Relaxed structures from a DFT study of an adlayer of atomic F on Hf/N-terminated HfN(100)

They can include metastable forms and reference structures, such as a clean host or a free molecule. Learned potentials proposed many of the starting structures, and made any amorphous part.

A slab (F8Hf40N40), relaxed in rev-vdW-DF2 with the first 40 atoms held:
88
Lattice="10.1277 0 0 0 10.1277 0 0 0 22.5" pbc="T T F"
N 0.01 0 6
Hf 5.074 0 6
N 3.048 1.013 6
Hf 8.112 1.013 6
Hf 1.023 2.026 6
N 6.087 2.026 6
Hf 4.061 3.038 6
N 9.125 3.038 6
N 2.035 4.051 6
Hf 7.099 4.051 6
Hf 0.01 5.064 6
N 5.074 5.064 6
Hf 3.048 6.077 6
N 8.112 6.077 6
N 1.023 7.089 6
Hf 6.087 7.089 6
N 4.061 8.102 6
Hf 9.125 8.102 6
Hf 2.035 9.115 6
N 7.099 9.115 6
Hf 0.01 0 8.265
N 5.074 0 8.265
Hf 3.048 1.013 8.265
N 8.112 1.013 8.265
N 1.023 2.026 8.265
Hf 6.087 2.026 8.265
N 4.061 3.038 8.265
Hf 9.125 3.038 8.265
Hf 2.035 4.051 8.265
N 7.099 4.051 8.265
N 0.01 5.064 8.265
Hf 5.074 5.064 8.265
N 3.048 6.077 8.265
Hf 8.112 6.077 8.265
Hf 1.023 7.089 8.265
N 6.087 7.089 8.265
Hf 4.061 8.102 8.265
N 9.125 8.102 8.265
N 2.035 9.115 8.265
Hf 7.099 9.115 8.265
Hf 8.11 1.006 10.509
Hf 0.987 2.042 10.494
Hf 4.061 3.038 10.482
Hf 7.135 4.034 10.494
Hf 0.012 5.071 10.509
Hf 3.019 6.09 10.493
Hf 6.101 7.115 10.495
Hf 9.125 8.102 10.511
Hf 2.021 9.089 10.495
Hf 5.103 10.114 10.493
N 0.01 0 10.613
N 3.044 1.009 10.626
N 6.087 2.025 10.61
N 9.125 3.038 10.613
N 2.035 4.051 10.61
N 5.078 5.067 10.627
N 8.112 6.076 10.613
N 1.017 7.091 10.614
N 4.061 8.102 10.607
N 7.105 9.114 10.614
N 5.059 0.006 12.735
Hf 3.049 1.016 12.713
N 8.108 1.012 12.737
N 1.036 2.024 12.733
N 4.061 3.038 12.728
N 7.086 4.052 12.733
N 0.013 5.065 12.737
Hf 5.074 5.061 12.714
N 3.063 6.07 12.735
N 6.076 7.075 12.732
N 9.125 8.102 12.738
N 2.046 9.129 12.732
Hf 0.015 0.002 13.014
Hf 6.081 2.029 13.004
Hf 9.125 3.038 13.009
Hf 2.041 4.048 13.004
Hf 8.107 6.074 13.014
Hf 1.02 7.089 13.011
Hf 4.061 8.102 13
Hf 7.103 9.116 13.011
F 0.117 0.035 14.905
F 5.955 2.092 14.9
F 9.124 3.039 14.9
F 2.167 3.986 14.9
F 8.005 6.044 14.905
F 1.03 7.073 14.901
F 4.061 8.103 14.9
F 7.09 9.133 14.901

A slab (F8Hf40N40), relaxed in rev-vdW-DF2 with the first 40 atoms held:
88
Lattice="10.1277 0 0 0 10.1277 0 0 0 22.5" pbc="T T F"
N 0.01 0 6
Hf 5.074 0 6
N 3.048 1.013 6
Hf 8.112 1.013 6
Hf 1.023 2.026 6
N 6.087 2.026 6
Hf 4.061 3.038 6
N 9.125 3.038 6
N 2.035 4.051 6
Hf 7.099 4.051 6
Hf 0.01 5.064 6
N 5.074 5.064 6
Hf 3.048 6.077 6
N 8.112 6.077 6
N 1.023 7.089 6
Hf 6.087 7.089 6
N 4.061 8.102 6
Hf 9.125 8.102 6
Hf 2.035 9.115 6
N 7.099 9.115 6
Hf 0.01 0 8.265
N 5.074 0 8.265
Hf 3.048 1.013 8.265
N 8.112 1.013 8.265
N 1.023 2.026 8.265
Hf 6.087 2.026 8.265
N 4.061 3.038 8.265
Hf 9.125 3.038 8.265
Hf 2.035 4.051 8.265
N 7.099 4.051 8.265
N 0.01 5.064 8.265
Hf 5.074 5.064 8.265
N 3.048 6.077 8.265
Hf 8.112 6.077 8.265
Hf 1.023 7.089 8.265
N 6.087 7.089 8.265
Hf 4.061 8.102 8.265
N 9.125 8.102 8.265
N 2.035 9.115 8.265
Hf 7.099 9.115 8.265
Hf 8.161 1.03 10.481
Hf 1.029 2.023 10.511
Hf 4.029 3.06 10.493
Hf 7.115 4.083 10.491
Hf 0.014 5.054 10.511
Hf 3.044 6.086 10.511
Hf 6.071 7.057 10.491
Hf 9.156 8.08 10.493
Hf 2.029 9.118 10.511
Hf 5.024 10.11 10.481
N 3.047 1.017 10.614
N 6.087 2.025 10.63
N 9.129 3.039 10.614
N 2.033 4.055 10.616
N 5.069 5.061 10.611
N 8.117 6.079 10.611
N 1.025 7.085 10.616
N 4.057 8.101 10.614
N 7.099 9.116 10.63
N 0.011 10.124 10.615
N 5.096 0.009 12.742
N 8.09 1.004 12.742
N 1.022 2.021 12.741
Hf 6.086 2.027 12.708
N 4.075 3.035 12.729
N 7.095 4.041 12.728
N 0.006 5.059 12.739
N 3.052 6.081 12.739
N 6.091 7.099 12.728
N 9.111 8.105 12.729
N 2.036 9.12 12.741
Hf 7.1 9.113 12.709
Hf 3.052 1.016 13.009
Hf 9.12 3.038 13.01
Hf 2.033 4.052 13.018
Hf 5.075 5.058 13.007
Hf 8.111 6.082 13.007
Hf 1.025 7.088 13.018
Hf 4.066 8.102 13.01
Hf 0.006 10.124 13.009
F 3.163 1.036 14.902
F 8.993 3.003 14.902
F 2.029 4.036 14.907
F 5.117 4.966 14.9
F 8.069 6.175 14.899
F 1.029 7.105 14.907
F 4.193 8.137 14.902
F 10.023 10.104 14.902

A slab (F8Hf40N40), relaxed in rev-vdW-DF2 with the first 40 atoms held:
88
Lattice="10.1277 0 0 0 10.1277 0 0 0 22.5" pbc="T T F"
N 0.01 0 6
Hf 5.074 0 6
N 3.048 1.013 6
Hf 8.112 1.013 6
Hf 1.023 2.026 6
N 6.087 2.026 6
Hf 4.061 3.038 6
N 9.125 3.038 6
N 2.035 4.051 6
Hf 7.099 4.051 6
Hf 0.01 5.064 6
N 5.074 5.064 6
Hf 3.048 6.077 6
N 8.112 6.077 6
N 1.023 7.089 6
Hf 6.087 7.089 6
N 4.061 8.102 6
Hf 9.125 8.102 6
Hf 2.035 9.115 6
N 7.099 9.115 6
Hf 0.01 0 8.265
N 5.074 0 8.265
Hf 3.048 1.013 8.265
N 8.112 1.013 8.265
N 1.023 2.026 8.265
Hf 6.087 2.026 8.265
N 4.061 3.038 8.265
Hf 9.125 3.038 8.265
Hf 2.035 4.051 8.265
N 7.099 4.051 8.265
N 0.01 5.064 8.265
Hf 5.074 5.064 8.265
N 3.048 6.077 8.265
Hf 8.112 6.077 8.265
Hf 1.023 7.089 8.265
N 6.087 7.089 8.265
Hf 4.061 8.102 8.265
N 9.125 8.102 8.265
N 2.035 9.115 8.265
Hf 7.099 9.115 8.265
Hf 5.073 0.006 10.51
Hf 8.093 0.982 10.497
Hf 1.048 2.018 10.487
Hf 4.067 3.031 10.503
Hf 7.073 4.065 10.495
Hf 0.019 5.092 10.495
Hf 3.067 6.041 10.489
Hf 6.099 7.09 10.512
Hf 9.116 8.108 10.511
Hf 2.02 9.143 10.49
N 10.125 0.007 10.597
N 3.054 1.019 10.598
N 6.084 2.022 10.616
N 9.129 3.042 10.631
N 2.032 4.043 10.596
N 5.084 5.061 10.6
N 8.112 6.078 10.623
N 7.096 9.113 10.625
N 1.037 7.097 10.686
N 4.051 8.097 10.692
N 3.083 5.979 12.636
N 1.996 9.209 12.637
N 8.114 1.032 12.733
N 1.006 2.038 12.731
N 4.064 3.032 12.733
Hf 9.125 3.045 12.713
N 7.119 4.044 12.735
N 0.027 5.081 12.746
N 6.062 7.099 12.754
N 9.156 8.094 12.758
N 5.051 10.1 12.754
Hf 1.094 7.115 12.883
Hf 3.99 8.075 12.889
Hf 0.005 0.011 12.989
Hf 3.039 1.01 12.993
Hf 6.093 2.026 13.007
Hf 2.044 4.051 12.988
Hf 5.075 5.059 12.994
Hf 8.145 6.082 13.007
Hf 7.065 9.103 13.011
F 2.54 7.595 14.462
F 0.001 0.001 14.891
F 3.07 0.926 14.889
F 6.171 2.065 14.902
F 1.915 4.115 14.886
F 5.04 5.165 14.889
F 8.233 6.004 14.906
F 7.03 9.078 14.908

A slab (F10Hf40N40), relaxed in rev-vdW-DF2 with the first 40 atoms held:
90
Lattice="10.1277 0 0 0 10.1277 0 0 0 22.5" pbc="T T F"
N 0.01 0 6
Hf 5.074 0 6
N 3.048 1.013 6
Hf 8.112 1.013 6
Hf 1.023 2.026 6
N 6.087 2.026 6
Hf 4.061 3.038 6
N 9.125 3.038 6
N 2.035 4.051 6
Hf 7.099 4.051 6
Hf 0.01 5.064 6
N 5.074 5.064 6
Hf 3.048 6.077 6
N 8.112 6.077 6
N 1.023 7.089 6
Hf 6.087 7.089 6
N 4.061 8.102 6
Hf 9.125 8.102 6
Hf 2.035 9.115 6
N 7.099 9.115 6
Hf 0.01 0 8.265
N 5.074 0 8.265
Hf 3.048 1.013 8.265
N 8.112 1.013 8.265
N 1.023 2.026 8.265
Hf 6.087 2.026 8.265
N 4.061 3.038 8.265
Hf 9.125 3.038 8.265
Hf 2.035 4.051 8.265
N 7.099 4.051 8.265
N 0.01 5.064 8.265
Hf 5.074 5.064 8.265
N 3.048 6.077 8.265
Hf 8.112 6.077 8.265
Hf 1.023 7.089 8.265
N 6.087 7.089 8.265
Hf 4.061 8.102 8.265
N 9.125 8.102 8.265
N 2.035 9.115 8.265
Hf 7.099 9.115 8.265
Hf 5.074 0 10.513
Hf 8.112 1.013 10.513
Hf 1.023 2.026 10.513
Hf 4.061 3.038 10.513
Hf 7.099 4.051 10.513
Hf 0.01 5.064 10.513
Hf 3.048 6.077 10.513
Hf 6.087 7.089 10.513
Hf 9.125 8.102 10.513
Hf 2.036 9.115 10.513
N 0.01 0 10.606
N 3.048 1.013 10.605
N 6.087 2.026 10.605
N 9.125 3.038 10.605
N 2.036 4.051 10.605
N 5.074 5.064 10.605
N 8.112 6.077 10.605
N 1.023 7.089 10.605
N 4.061 8.102 10.606
N 7.099 9.115 10.606
N 5.074 0 12.724
N 8.112 1.013 12.724
N 1.023 2.026 12.724
N 4.061 3.038 12.724
N 7.099 4.051 12.724
N 0.01 5.064 12.724
N 3.048 6.077 12.724
N 6.087 7.089 12.724
N 9.125 8.102 12.724
N 2.036 9.115 12.724
Hf 0.011 0 13.026
Hf 3.049 1.013 13.026
Hf 6.087 2.026 13.027
Hf 9.125 3.038 13.026
Hf 2.035 4.051 13.026
Hf 5.074 5.064 13.026
Hf 8.112 6.076 13.027
Hf 1.023 7.089 13.026
Hf 4.061 8.103 13.026
Hf 7.1 9.115 13.026
F 0.009 0 14.907
F 3.048 1.012 14.908
F 6.087 2.026 14.908
F 9.125 3.039 14.907
F 2.036 4.051 14.908
F 5.074 5.064 14.907
F 8.112 6.078 14.908
F 1.023 7.09 14.907
F 4.061 8.101 14.907
F 7.099 9.116 14.907

A slab (F12Hf40N40), relaxed in rev-vdW-DF2 with the first 40 atoms held:
92
Lattice="10.1277 0 0 0 10.1277 0 0 0 22.5" pbc="T T F"
N 0.01 0 6
Hf 5.074 0 6
N 3.048 1.013 6
Hf 8.112 1.013 6
Hf 1.023 2.026 6
N 6.087 2.026 6
Hf 4.061 3.038 6
N 9.125 3.038 6
N 2.035 4.051 6
Hf 7.099 4.051 6
Hf 0.01 5.064 6
N 5.074 5.064 6
Hf 3.048 6.077 6
N 8.112 6.077 6
N 1.023 7.089 6
Hf 6.087 7.089 6
N 4.061 8.102 6
Hf 9.125 8.102 6
Hf 2.035 9.115 6
N 7.099 9.115 6
Hf 0.01 0 8.265
N 5.074 0 8.265
Hf 3.048 1.013 8.265
N 8.112 1.013 8.265
N 1.023 2.026 8.265
Hf 6.087 2.026 8.265
N 4.061 3.038 8.265
Hf 9.125 3.038 8.265
Hf 2.035 4.051 8.265
N 7.099 4.051 8.265
N 0.01 5.064 8.265
Hf 5.074 5.064 8.265
N 3.048 6.077 8.265
Hf 8.112 6.077 8.265
Hf 1.023 7.089 8.265
N 6.087 7.089 8.265
Hf 4.061 8.102 8.265
N 9.125 8.102 8.265
N 2.035 9.115 8.265
Hf 7.099 9.115 8.265
Hf 8.088 1.013 10.539
Hf 1.035 1.998 10.529
Hf 4.061 3.014 10.539
Hf 7.072 4.039 10.529
Hf 0.01 5.064 10.502
Hf 3.076 6.089 10.529
Hf 6.087 7.114 10.539
Hf 9.113 8.13 10.529
Hf 2.06 9.115 10.539
Hf 5.074 0 10.589
N 3.046 1.002 10.626
N 6.076 2.028 10.626
N 9.127 3.046 10.59
N 2.029 4.053 10.59
N 8.119 6.075 10.59
N 1.021 7.082 10.59
N 4.072 8.1 10.626
N 7.102 9.126 10.626
N 0.01 0 10.652
N 5.074 5.064 10.652
N 5.074 0 12.701
N 8.156 1.056 12.655
N 1.031 2.03 12.688
N 4.018 3.082 12.655
N 7.104 4.043 12.688
N 0.01 5.064 12.713
N 3.044 6.085 12.688
N 6.13 7.046 12.655
N 9.117 8.098 12.688
N 1.992 9.072 12.655
Hf 9.088 3.05 12.964
Hf 2.025 4.014 12.964
Hf 8.124 6.114 12.964
Hf 1.06 7.079 12.964
Hf 0.01 0 13.117
Hf 5.074 5.064 13.117
Hf 2.97 0.805 13.344
Hf 5.879 2.104 13.344
Hf 4.269 8.024 13.344
Hf 7.178 9.323 13.344
F 1.312 0.494 14.684
F 6.663 0.872 14.741
F 4.203 1.589 14.741
F 5.568 3.762 14.684
F 4.58 6.366 14.684
F 5.946 8.539 14.741
F 3.485 9.256 14.741
F 8.836 9.634 14.684
F 9.063 2.93 14.862
F 2.144 3.99 14.862
F 8.004 6.138 14.862
F 1.084 7.198 14.862

A slab (F12Hf40N40), relaxed in rev-vdW-DF2 with the first 40 atoms held:
92
Lattice="10.1277 0 0 0 10.1277 0 0 0 22.5" pbc="T T F"
N 0.01 0 6
Hf 5.074 0 6
N 3.048 1.013 6
Hf 8.112 1.013 6
Hf 1.023 2.026 6
N 6.087 2.026 6
Hf 4.061 3.038 6
N 9.125 3.038 6
N 2.035 4.051 6
Hf 7.099 4.051 6
Hf 0.01 5.064 6
N 5.074 5.064 6
Hf 3.048 6.077 6
N 8.112 6.077 6
N 1.023 7.089 6
Hf 6.087 7.089 6
N 4.061 8.102 6
Hf 9.125 8.102 6
Hf 2.035 9.115 6
N 7.099 9.115 6
Hf 0.01 0 8.265
N 5.074 0 8.265
Hf 3.048 1.013 8.265
N 8.112 1.013 8.265
N 1.023 2.026 8.265
Hf 6.087 2.026 8.265
N 4.061 3.038 8.265
Hf 9.125 3.038 8.265
Hf 2.035 4.051 8.265
N 7.099 4.051 8.265
N 0.01 5.064 8.265
Hf 5.074 5.064 8.265
N 3.048 6.077 8.265
Hf 8.112 6.077 8.265
Hf 1.023 7.089 8.265
N 6.087 7.089 8.265
Hf 4.061 8.102 8.265
N 9.125 8.102 8.265
N 2.035 9.115 8.265
Hf 7.099 9.115 8.265
Hf 5.093 0.015 10.534
Hf 8.11 1.036 10.53
Hf 1.05 2.033 10.528
Hf 7.073 4.056 10.538
Hf 0.013 5.053 10.533
N 5.072 5.068 10.534
Hf 6.043 7.095 10.531
Hf 9.097 8.115 10.509
Hf 2.044 9.095 10.506
N 6.102 2.032 10.631
Hf 4.089 3.049 10.579
Hf 3.062 6.028 10.567
N 8.093 6.096 10.65
N 1.011 7.082 10.6
N 7.102 9.13 10.615
N 0.012 10.119 10.579
N 3.057 0.995 10.666
N 9.141 3.045 10.654
N 2.039 4.038 10.659
N 4.044 8.093 10.654
N 7.093 4.096 12.643
N 5.081 10.119 12.642
N 8.168 1.021 12.659
N 1.037 1.972 12.652
N 4.144 3.045 12.699
N 10.046 5.128 12.699
N 3.034 6.042 12.708
N 6.039 7.138 12.655
N 9.103 8.1 12.713
N 1.989 9.07 12.662
Hf 8 6.137 12.91
Hf 0.013 10.105 12.938
Hf 0.974 7.048 12.965
Hf 3.102 0.867 13.088
Hf 9.258 3.088 13.097
Hf 4.04 8.063 13.079
Hf 6.223 2.172 13.244
Hf 7.06 9.253 13.181
Hf 2.184 3.881 13.291
Hf 5.091 5.133 13.678
F 0.592 3.604 14.626
F 3.58 9.479 14.588
F 6.463 0.707 14.653
F 2.743 2.031 14.67
F 8.133 2.755 14.68
F 6.944 5.699 14.665
F 4.521 6.88 14.75
F 0.036 0.072 14.841
F 5.632 3.437 14.808
F 3.365 4.58 14.831
F 1.062 6.99 14.87
F 7.338 8.399 14.872

A slab (F12Hf40N40), relaxed in rev-vdW-DF2 with the first 40 atoms held:
92
Lattice="10.1277 0 0 0 10.1277 0 0 0 22.5" pbc="T T F"
N 0.01 0 6
Hf 5.074 0 6
N 3.048 1.013 6
Hf 8.112 1.013 6
Hf 1.023 2.026 6
N 6.087 2.026 6
Hf 4.061 3.038 6
N 9.125 3.038 6
N 2.035 4.051 6
Hf 7.099 4.051 6
Hf 0.01 5.064 6
N 5.074 5.064 6
Hf 3.048 6.077 6
N 8.112 6.077 6
N 1.023 7.089 6
Hf 6.087 7.089 6
N 4.061 8.102 6
Hf 9.125 8.102 6
Hf 2.035 9.115 6
N 7.099 9.115 6
Hf 0.01 0 8.265
N 5.074 0 8.265
Hf 3.048 1.013 8.265
N 8.112 1.013 8.265
N 1.023 2.026 8.265
Hf 6.087 2.026 8.265
N 4.061 3.038 8.265
Hf 9.125 3.038 8.265
Hf 2.035 4.051 8.265
N 7.099 4.051 8.265
N 0.01 5.064 8.265
Hf 5.074 5.064 8.265
N 3.048 6.077 8.265
Hf 8.112 6.077 8.265
Hf 1.023 7.089 8.265
N 6.087 7.089 8.265
Hf 4.061 8.102 8.265
N 9.125 8.102 8.265
N 2.035 9.115 8.265
Hf 7.099 9.115 8.265
Hf 0.996 2.012 10.525
Hf 4.062 3.01 10.518
Hf 7.082 4.035 10.53
Hf 10.125 5.083 10.506
Hf 3.071 6.078 10.508
Hf 6.122 7.099 10.527
Hf 2.05 9.119 10.546
N 7.104 9.114 10.537
Hf 8.082 1.001 10.586
N 6.071 2.018 10.62
N 2.028 4.057 10.571
N 1.03 7.098 10.591
Hf 9.116 8.153 10.566
Hf 5.1 10.112 10.565
N 0.012 0.011 10.656
N 3.038 1.004 10.664
N 9.115 3.053 10.668
N 5.069 5.05 10.653
N 8.126 6.088 10.66
N 4.082 8.082 10.664
N 1.019 2.071 12.647
N 4.005 3.038 12.643
N 7.065 4.029 12.647
N 6.154 7.079 12.643
N 8.045 0.996 12.701
N 0.047 5.106 12.663
N 3.02 6.068 12.661
N 9.154 8.151 12.706
N 2.137 9.048 12.711
N 5.096 10.091 12.667
Hf 2.019 4.067 12.93
Hf 1.074 7.134 12.955
Hf 2.945 0.949 13.079
Hf 9.055 3.18 13.074
Hf 5.085 4.951 13.085
Hf 8.134 6.139 13.084
Hf 4.23 7.964 13.075
Hf 10.035 0.184 13.294
Hf 5.907 1.946 13.298
Hf 7.128 9.135 13.65
F 1.51 0.473 14.635
F 8.567 4.709 14.581
F 4.62 6.196 14.61
F 4.111 1.371 14.656
F 9.453 2.04 14.666
F 5.585 3.568 14.655
F 7.673 7.33 14.732
F 5.345 8.6 14.727
F 6.595 0.729 14.829
F 2.06 3.992 14.834
F 8.841 9.628 14.838
F 1.028 7.182 14.865

A slab (F12Hf40N40), relaxed in rev-vdW-DF2 with the first 40 atoms held:
92
Lattice="10.1277 0 0 0 10.1277 0 0 0 22.5" pbc="T T F"
N 0.01 0 6
Hf 5.074 0 6
N 3.048 1.013 6
Hf 8.112 1.013 6
Hf 1.023 2.026 6
N 6.087 2.026 6
Hf 4.061 3.038 6
N 9.125 3.038 6
N 2.035 4.051 6
Hf 7.099 4.051 6
Hf 0.01 5.064 6
N 5.074 5.064 6
Hf 3.048 6.077 6
N 8.112 6.077 6
N 1.023 7.089 6
Hf 6.087 7.089 6
N 4.061 8.102 6
Hf 9.125 8.102 6
Hf 2.035 9.115 6
N 7.099 9.115 6
Hf 0.01 0 8.265
N 5.074 0 8.265
Hf 3.048 1.013 8.265
N 8.112 1.013 8.265
N 1.023 2.026 8.265
Hf 6.087 2.026 8.265
N 4.061 3.038 8.265
Hf 9.125 3.038 8.265
Hf 2.035 4.051 8.265
N 7.099 4.051 8.265
N 0.01 5.064 8.265
Hf 5.074 5.064 8.265
N 3.048 6.077 8.265
Hf 8.112 6.077 8.265
Hf 1.023 7.089 8.265
N 6.087 7.089 8.265
Hf 4.061 8.102 8.265
N 9.125 8.102 8.265
N 2.035 9.115 8.265
Hf 7.099 9.115 8.265
Hf 5.067 0.013 10.528
Hf 8.131 0.997 10.548
Hf 4.045 3.035 10.526
Hf 7.113 4.025 10.537
Hf 10.119 5.054 10.539
Hf 3.036 6.091 10.509
Hf 6.115 7.078 10.519
Hf 9.15 8.099 10.548
Hf 2.027 9.15 10.539
N 3.043 1.029 10.643
Hf 1 2.027 10.579
N 9.114 3.026 10.624
N 5.075 5.07 10.582
N 8.111 6.067 10.618
N 4.072 8.105 10.589
N 7.102 9.098 10.599
N 0.016 10.123 10.603
N 6.08 2.018 10.653
N 2.03 4.066 10.661
N 1.032 7.1 10.656
N 4.075 3.09 12.647
N 0.013 5.096 12.647
N 8.106 0.923 12.659
N 0.962 2.034 12.694
N 7.067 4.038 12.677
N 3.088 6.11 12.665
N 6.103 7.073 12.713
N 9.14 8.103 12.696
N 2.067 9.124 12.666
N 5.074 10.106 12.677
Hf 5.07 5.084 12.953
Hf 4.081 8.145 12.962
Hf 7.167 9.056 13.002
Hf 6.003 1.974 13.11
Hf 1.976 4.188 13.096
Hf 1.037 7.121 13.124
Hf 8.162 5.93 13.182
Hf 3.034 1.196 13.28
Hf 8.987 2.832 13.327
Hf 0.182 10.09 13.387
F 1.502 5.726 14.616
F 4.588 1.517 14.654
F 7.191 2.335 14.672
F 2.378 3.058 14.678
F 8.851 4.288 14.704
F 0.537 8.412 14.707
F 1.841 0.488 14.754
F 9.595 1.385 14.765
F 5.056 4.974 14.852
F 7.985 6.701 14.91
F 3.925 8.161 14.857
F 7.126 9.401 14.869

A slab (F14Hf40N40), relaxed in rev-vdW-DF2 with the first 40 atoms held:
94
Lattice="10.1277 0 0 0 10.1277 0 0 0 22.5" pbc="T T F"
N 0.01 0 6
Hf 5.074 0 6
N 3.048 1.013 6
Hf 8.112 1.013 6
Hf 1.023 2.026 6
N 6.087 2.026 6
Hf 4.061 3.038 6
N 9.125 3.038 6
N 2.035 4.051 6
Hf 7.099 4.051 6
Hf 0.01 5.064 6
N 5.074 5.064 6
Hf 3.048 6.077 6
N 8.112 6.077 6
N 1.023 7.089 6
Hf 6.087 7.089 6
N 4.061 8.102 6
Hf 9.125 8.102 6
Hf 2.035 9.115 6
N 7.099 9.115 6
Hf 0.01 0 8.265
N 5.074 0 8.265
Hf 3.048 1.013 8.265
N 8.112 1.013 8.265
N 1.023 2.026 8.265
Hf 6.087 2.026 8.265
N 4.061 3.038 8.265
Hf 9.125 3.038 8.265
Hf 2.035 4.051 8.265
N 7.099 4.051 8.265
N 0.01 5.064 8.265
Hf 5.074 5.064 8.265
N 3.048 6.077 8.265
Hf 8.112 6.077 8.265
Hf 1.023 7.089 8.265
N 6.087 7.089 8.265
Hf 4.061 8.102 8.265
N 9.125 8.102 8.265
N 2.035 9.115 8.265
Hf 7.099 9.115 8.265
Hf 5.074 0 10.54
Hf 8.128 1.046 10.55
N 5.074 5.064 10.53
Hf 2.019 9.082 10.55
N 0.01 0 10.634
N 3.058 0.991 10.596
Hf 1.047 2.023 10.562
N 6.098 2.038 10.649
Hf 4.083 3.047 10.564
N 9.147 3.047 10.578
Hf 7.106 4.071 10.578
Hf 0.01 5.064 10.617
Hf 3.042 6.057 10.578
N 1 7.081 10.578
Hf 6.064 7.08 10.564
N 4.05 8.09 10.649
Hf 9.101 8.105 10.562
N 7.09 9.136 10.596
N 2.045 4.042 10.661
N 8.103 6.085 10.661
N 5.074 0.001 12.635
N 8.159 1.071 12.667
N 1.143 1.955 12.654
N 4.082 2.989 12.682
N 7.113 4.079 12.691
N 0.01 5.064 12.719
N 3.036 6.049 12.691
N 6.066 7.139 12.682
N 9.004 8.173 12.654
N 1.989 9.057 12.667
Hf 0.01 0.001 13.056
Hf 6.127 2.141 13.084
Hf 2.15 4.02 13.126
Hf 7.999 6.108 13.126
Hf 4.021 7.986 13.084
Hf 3.108 0.867 13.184
Hf 7.04 9.261 13.184
Hf 9.321 3.004 13.457
Hf 0.827 7.125 13.456
Hf 5.074 5.064 13.75
F 6.501 0.81 14.59
F 3.647 9.319 14.589
F 9.791 1.243 14.653
F 0.875 3.625 14.672
F 9.274 6.504 14.672
F 0.356 8.887 14.653
F 5.646 3.317 14.754
F 3.374 4.464 14.772
F 6.775 5.664 14.773
F 4.503 6.811 14.754
F 2.911 1.668 14.901
F 7.237 8.459 14.902
F 8.395 3.427 15.056
F 1.756 6.705 15.055

A slab (F14Hf40N40), relaxed in rev-vdW-DF2 with the first 40 atoms held:
94
Lattice="10.1277 0 0 0 10.1277 0 0 0 22.5" pbc="T T F"
N 0.01 0 6
Hf 5.074 0 6
N 3.048 1.013 6
Hf 8.112 1.013 6
Hf 1.023 2.026 6
N 6.087 2.026 6
Hf 4.061 3.038 6
N 9.125 3.038 6
N 2.035 4.051 6
Hf 7.099 4.051 6
Hf 0.01 5.064 6
N 5.074 5.064 6
Hf 3.048 6.077 6
N 8.112 6.077 6
N 1.023 7.089 6
Hf 6.087 7.089 6
N 4.061 8.102 6
Hf 9.125 8.102 6
Hf 2.035 9.115 6
N 7.099 9.115 6
Hf 0.01 0 8.265
N 5.074 0 8.265
Hf 3.048 1.013 8.265
N 8.112 1.013 8.265
N 1.023 2.026 8.265
Hf 6.087 2.026 8.265
N 4.061 3.038 8.265
Hf 9.125 3.038 8.265
Hf 2.035 4.051 8.265
N 7.099 4.051 8.265
N 0.01 5.064 8.265
Hf 5.074 5.064 8.265
N 3.048 6.077 8.265
Hf 8.112 6.077 8.265
Hf 1.023 7.089 8.265
N 6.087 7.089 8.265
Hf 4.061 8.102 8.265
N 9.125 8.102 8.265
N 2.035 9.115 8.265
Hf 7.099 9.115 8.265
Hf 5.072 0.004 10.54
Hf 8.105 1.028 10.522
Hf 1.057 2.046 10.539
Hf 9.12 8.077 10.544
Hf 2.049 9.081 10.533
N 3.06 1.015 10.646
N 6.096 2.04 10.633
N 9.133 3.041 10.647
Hf 4.082 3.062 10.629
N 2.043 4.048 10.556
Hf 7.085 4.083 10.585
Hf 0.013 5.068 10.568
N 5.064 5.068 10.552
Hf 3.043 6.045 10.642
N 8.098 6.092 10.629
N 1.023 7.074 10.626
Hf 6.049 7.082 10.59
N 4.045 8.089 10.619
N 7.097 9.117 10.643
N 0.016 10.124 10.566
N 8.172 0.977 12.632
N 2.01 9.156 12.639
N 5.064 10.113 12.641
N 1.044 1.974 12.655
N 4.105 3.022 12.734
N 7.088 4.125 12.683
N 10.063 5.039 12.679
N 3.047 6.034 12.742
N 6.029 7.102 12.684
N 9.162 8.124 12.661
Hf 0.033 10.082 12.92
Hf 3.11 0.952 13.076
Hf 9.217 3.066 13.052
Hf 7.025 9.229 13.072
Hf 6.255 2.123 13.295
Hf 7.999 6.24 13.271
Hf 0.938 6.892 13.331
Hf 3.88 8.067 13.337
Hf 5.096 5.079 13.626
Hf 2.094 3.884 13.662
F 6.541 0.51 14.624
F 8.006 2.626 14.602
F 3.623 9.767 14.648
F 2.65 2.12 14.733
F 0.328 3.3 14.703
F 9.443 6.604 14.714
F 2.198 7.731 14.705
F 7.397 8.106 14.661
F 5.642 3.283 14.822
F 1.429 5.449 14.795
F 6.801 5.569 14.815
F 4.601 6.858 14.823
F 0.032 10.088 14.83
F 3.612 4.508 14.95
